Relaxed point defects in Li2ZrF6 (P-31m)

Each is one defect in a periodic cell, named by the atoms that it adds and removes. Nearby atoms may have rearranged, and its site needn't be the most stable one. Unless it was free, the lattice is the bulk crystal's, which may come from another functional.

O in place of one F atom (F47Li16OZr8, charge -1), loosely relaxed in r2SCAN+rVV10:
72
Lattice="9.8413 0 0 4.9207 8.5228 0 2.4603 -4.2614 9.248" pbc="T T T"
Zr 4.853 0.001 0.014
Zr 0.192 0.007 0.09
O 1.701 0.002 1.129
F 6.501 0.004 1.186
F 9.009 1.445 1.192
F 4.14 1.473 1.193
F 6.568 2.855 1.183
F 11.48 2.885 1.207
F 4.099 4.266 1.182
F 9.031 4.265 1.182
F 6.561 5.642 1.197
F 11.488 5.676 1.189
F 9.062 7.054 1.196
F 13.927 7.087 1.189
Li 2.422 1.356 2.233
Li 7.403 1.411 2.243
Li 12.318 7.123 2.244
Li 7.349 7.169 2.229
Li 9.831 2.81 2.296
Li 4.925 2.853 2.31
Li 4.911 5.717 2.274
Li 9.845 5.679 2.333
F 5.752 -1.41 3.438
F 3.312 0.009 3.448
F 8.203 -0.002 3.428
F 5.76 1.433 3.424
F 13.127 2.845 3.428
F 8.19 2.857 3.418
F 5.726 4.263 3.421
F 10.668 4.265 3.432
F 8.199 5.677 3.42
F 13.12 5.68 3.424
F 10.662 -1.45 3.453
F 10.655 1.438 3.468
Zr 4.946 0.02 4.623
Zr 9.847 -0.018 4.61
Zr 7.368 4.271 4.609
Zr 12.309 4.262 4.617
F 4.115 -1.398 5.802
F 9.026 -1.423 5.822
F 6.578 -0.001 5.823
F 11.481 0.007 5.813
F 4.116 1.431 5.819
F 9.024 1.401 5.805
F 6.556 2.828 5.775
F 11.488 2.838 5.802
F 9.022 4.264 5.774
F 13.939 4.266 5.816
F 6.558 5.699 5.784
F 11.488 5.689 5.795
Li 4.896 -2.835 6.924
Li 7.4 -1.435 6.935
Li 12.308 -1.44 6.937
Li 7.389 1.446 6.947
Li 12.318 1.438 6.925
Li 9.811 2.838 6.923
Li 9.888 -2.9 7.032
Li 14.811 2.907 7.033
F 3.294 -2.803 7.993
F 10.662 -1.398 8.036
F 13.125 0.018 8.049
F 5.738 1.401 8.038
F 8.211 2.813 7.994
F 10.688 4.263 7.96
F 15.62 4.265 8.036
F 8.181 -2.859 8.068
F 5.746 -1.419 8.055
F 8.212 -0.013 8.056
F 10.671 1.428 8.051
F 13.104 2.861 8.069
Zr 4.92 0 9.242
Zr 9.855 0.004 9.244

O in place of one F atom (F47Li16OZr8, charge +1), loosely relaxed in r2SCAN+rVV10:
72
Lattice="9.8413 0 0 4.9207 8.5228 0 2.4603 -4.2614 9.248" pbc="T T T"
Zr 5.141 0.02 0.189
O 1.916 0.002 0.786
F 6.775 0.008 1.242
F 4.208 1.448 1.238
F 9.135 1.39 1.188
F 6.607 2.795 1.164
F 11.524 2.874 1.192
F 4.119 4.276 1.171
F 9.037 4.256 1.155
F 6.602 5.66 1.184
F 11.531 5.733 1.177
F 9.148 7.105 1.233
F 14.046 7.133 1.19
Li 2.527 1.482 2.29
Li 9.892 2.848 2.281
Li 4.964 2.895 2.334
Li 9.891 5.649 2.32
Li 4.971 5.676 2.289
Li 7.47 7.047 2.287
Li 7.476 1.471 2.404
Li 12.378 7.058 2.41
F 10.727 -1.39 3.344
F 5.772 -1.392 3.444
F 3.298 0.011 3.37
F 8.234 -0.006 3.43
F 5.782 1.429 3.416
F 10.713 1.368 3.365
F 8.259 2.865 3.43
F 5.787 4.274 3.407
F 10.684 4.261 3.414
F 8.252 5.675 3.426
F 13.144 2.853 3.455
F 13.153 5.668 3.455
Zr 4.905 0.034 4.598
Zr 9.881 -0.029 4.589
Zr 7.411 4.274 4.613
Zr 12.288 4.254 4.637
F 8.99 1.374 5.745
F 4.04 -1.381 5.769
F 9.019 -1.431 5.776
F 6.517 -0.02 5.828
F 11.475 0.02 5.825
F 4.074 1.437 5.798
F 6.558 2.852 5.778
F 13.927 4.26 5.814
F 6.549 5.689 5.775
F 11.426 2.87 5.853
F 9.029 4.264 5.853
F 11.431 5.631 5.866
Li 9.819 -2.823 6.846
Li 4.814 -2.712 6.821
Li 9.736 2.706 6.813
Li 14.745 2.829 6.845
Li 7.345 -1.422 6.924
Li 12.265 -1.385 6.923
Li 7.345 1.382 6.892
Li 12.266 1.427 6.944
F 3.211 -2.845 7.975
F 10.634 -1.453 8.033
F 5.687 -1.437 8.043
F 8.194 -0.025 8.047
F 10.607 1.437 8.039
F 5.715 1.46 8.039
F 8.138 2.834 7.967
F 12.973 2.911 8.048
F 15.456 4.262 8.019
F 8.067 -2.889 8.05
F 13.118 0.031 8.064
F 10.205 4.266 8.86
Zr 17.121 4.252 9.121
Zr 4.936 0.027 9.236
Zr 9.839 -0.014 9.227

O in place of one F atom (F47Li16OZr8, charge +3), loosely relaxed in r2SCAN+rVV10:
72
Lattice="9.8413 0 0 4.9207 8.5228 0 2.4603 -4.2614 9.248" pbc="T T T"
Zr 5.301 0.026 0.216
O 1.927 0.134 0.604
F 9.041 4.248 1.145
F 6.943 -0.002 1.241
F 4.232 1.384 1.212
F 9.216 1.373 1.176
F 6.62 2.779 1.161
F 11.579 2.762 1.16
F 4.128 4.265 1.162
F 6.66 5.738 1.194
F 11.529 5.735 1.164
F 14.118 7.122 1.196
F 9.109 7.186 1.191
Li 9.908 2.819 2.282
Li 4.987 2.878 2.315
Li 9.904 5.644 2.293
Li 4.987 5.678 2.31
Li 2.6 1.513 2.424
Li 7.494 1.471 2.444
Li 7.515 6.986 2.444
Li 12.405 7.044 2.451
F 10.736 4.222 3.325
F 5.768 -1.392 3.405
F 10.752 -1.413 3.398
F 3.294 0 3.37
F 8.237 -0.009 3.444
F 5.791 1.421 3.418
F 10.747 1.364 3.373
F 8.295 2.843 3.444
F 5.834 4.278 3.368
F 13.18 5.661 3.448
F 13.201 2.865 3.466
F 8.319 5.64 3.459
Zr 4.921 0.024 4.596
Zr 9.885 -0.022 4.599
Zr 7.424 4.242 4.621
Zr 12.286 4.269 4.638
F 3.996 -1.367 5.756
F 8.993 -1.413 5.787
F 4.048 1.423 5.794
F 8.955 1.373 5.76
F 6.551 2.857 5.829
F 11.421 2.874 5.839
F 13.929 4.268 5.794
F 6.553 5.666 5.811
F 11.411 5.67 5.819
F 6.489 -0.024 5.876
F 11.449 0.036 5.88
F 9.044 4.257 5.861
Li 4.799 -2.698 6.744
Li 9.762 -2.79 6.804
Li 9.737 2.703 6.772
Li 14.674 2.809 6.801
Li 7.334 -1.428 6.926
Li 12.248 -1.358 6.936
Li 7.343 1.374 6.915
Li 12.246 1.441 6.955
F 3.135 -2.896 7.968
F 8.008 -2.883 8.038
F 5.631 -1.463 8.031
F 10.566 1.469 8.047
F 8.116 2.882 8.01
F 15.238 4.269 8.014
F 10.611 -1.46 8.055
F 8.164 -0.015 8.083
F 13.114 0.029 8.094
F 5.707 1.495 8.071
F 12.94 2.897 8.057
F 10.161 4.342 8.77
Zr 16.893 4.23 9.05
Zr 4.947 0.026 9.232
Zr 9.836 -0.012 9.232

O in place of one F atom (F47Li16OZr8, atomic moments summing to 0.8 μB), loosely relaxed in r2SCAN+rVV10:
72
Lattice="9.8413 0 0 4.9207 8.5228 0 2.4603 -4.2614 9.248" pbc="T T T"
O 1.64 0.002 1.209
F 6.568 0.004 1.188
F 4.124 1.424 1.189
F 9.02 1.408 1.181
F 6.572 2.834 1.18
F 11.498 2.878 1.195
F 4.109 4.273 1.181
F 9.034 4.258 1.179
F 6.576 5.651 1.191
F 11.493 5.697 1.183
F 9.045 7.107 1.188
F 13.939 7.119 1.181
Li 2.492 1.436 2.308
Li 7.392 1.424 2.306
Li 9.855 2.834 2.291
Li 4.932 2.851 2.308
Li 4.933 5.694 2.292
Li 9.854 5.68 2.308
Li 7.414 7.091 2.308
Li 12.311 7.108 2.308
F 5.754 -1.419 3.432
F 10.669 -1.398 3.404
F 3.307 0.002 3.447
F 8.209 0.004 3.432
F 5.754 1.424 3.428
F 10.671 1.405 3.408
F 8.213 2.845 3.421
F 13.131 2.853 3.432
F 5.756 4.267 3.422
F 10.668 4.261 3.424
F 8.218 5.674 3.428
F 13.127 5.685 3.424
Zr 4.936 0.002 4.622
Zr 9.849 0.003 4.612
Zr 7.396 4.265 4.617
Zr 12.301 4.265 4.617
F 4.116 -1.415 5.815
F 9.027 -1.415 5.797
F 6.574 0.004 5.817
F 11.482 0.002 5.808
F 4.109 1.416 5.811
F 9.034 1.425 5.802
F 6.571 2.847 5.8
F 11.483 2.853 5.817
F 9.026 4.264 5.815
F 13.94 4.265 5.793
F 6.57 5.683 5.794
F 11.483 5.672 5.823
Li 4.92 -2.836 6.941
Li 9.839 -2.841 6.911
Li 7.384 -1.417 6.928
Li 12.309 -1.42 6.922
Li 7.388 1.425 6.925
Li 12.306 1.421 6.924
Li 9.842 2.843 6.939
Li 14.758 2.845 6.912
F 3.269 -2.85 8.037
F 8.192 -2.842 8.04
F 10.664 -1.429 8.039
F 8.213 0.002 8.043
F 13.132 0.004 8.046
F 5.747 1.435 8.045
F 10.663 1.417 8.047
F 13.112 2.849 8.04
F 8.191 2.852 8.038
F 15.535 4.263 8.012
F 5.743 -1.411 8.053
F 10.632 4.264 8.118
Zr 7.404 -4.259 9.244
Zr 4.926 0.012 9.239
Zr 9.863 -0.011 9.235
Zr 17.17 4.271 9.203

O in place of one F atom (F47Li16OZr8, charge +2, atomic moments summing to 0.9 μB), loosely relaxed in r2SCAN+rVV10:
72
Lattice="9.8413 0 0 4.9207 8.5228 0 2.4603 -4.2614 9.248" pbc="T T T"
Zr 5.307 0.009 0.214
O 1.944 0.125 0.643
F 9.047 4.246 1.147
F 6.965 -0.001 1.24
F 4.235 1.371 1.219
F 9.223 1.365 1.177
F 6.622 2.773 1.159
F 11.593 2.752 1.163
F 4.124 4.273 1.164
F 6.669 5.742 1.19
F 11.531 5.746 1.157
F 14.137 7.142 1.185
F 9.11 7.183 1.191
Li 9.916 2.834 2.282
Li 4.985 2.89 2.316
Li 9.9 5.641 2.29
Li 4.995 5.673 2.304
Li 2.6 1.539 2.468
Li 7.496 1.482 2.459
Li 7.52 6.969 2.476
Li 12.404 7.038 2.461
F 10.722 4.243 3.348
F 5.765 -1.38 3.395
F 10.745 -1.399 3.386
F 3.297 0.004 3.375
F 8.242 -0.007 3.438
F 5.788 1.416 3.41
F 10.738 1.373 3.384
F 5.833 4.271 3.381
F 8.289 2.853 3.451
F 13.202 2.882 3.473
F 8.316 5.638 3.472
F 13.179 5.666 3.452
Zr 4.923 0.023 4.606
Zr 9.883 -0.018 4.603
Zr 7.41 4.244 4.634
Zr 12.28 4.275 4.629
F 4.011 -1.374 5.753
F 8.984 -1.406 5.775
F 6.505 -0.007 5.845
F 4.044 1.413 5.781
F 8.961 1.377 5.753
F 6.548 2.86 5.835
F 11.424 2.876 5.829
F 13.918 4.267 5.79
F 6.544 5.656 5.804
F 11.412 5.667 5.822
F 11.454 0.013 5.858
F 9.034 4.257 5.872
Li 9.763 -2.78 6.769
Li 4.804 -2.693 6.751
Li 9.742 2.695 6.765
Li 14.67 2.789 6.772
Li 7.33 -1.409 6.922
Li 12.251 -1.378 6.932
Li 7.347 1.374 6.917
Li 12.246 1.419 6.943
F 3.149 -2.899 7.999
F 7.989 -2.893 8.042
F 5.65 -1.451 8.022
F 10.58 1.456 8.03
F 8.119 2.897 8.032
F 15.184 4.263 7.996
F 10.61 -1.481 8.059
F 8.184 -0.012 8.075
F 13.114 0.015 8.081
F 5.703 1.49 8.069
F 12.921 2.898 8.052
F 10.152 4.332 8.801
Zr 16.858 4.248 9.018
Zr 4.934 0.002 9.233
Zr 9.845 0.003 9.232
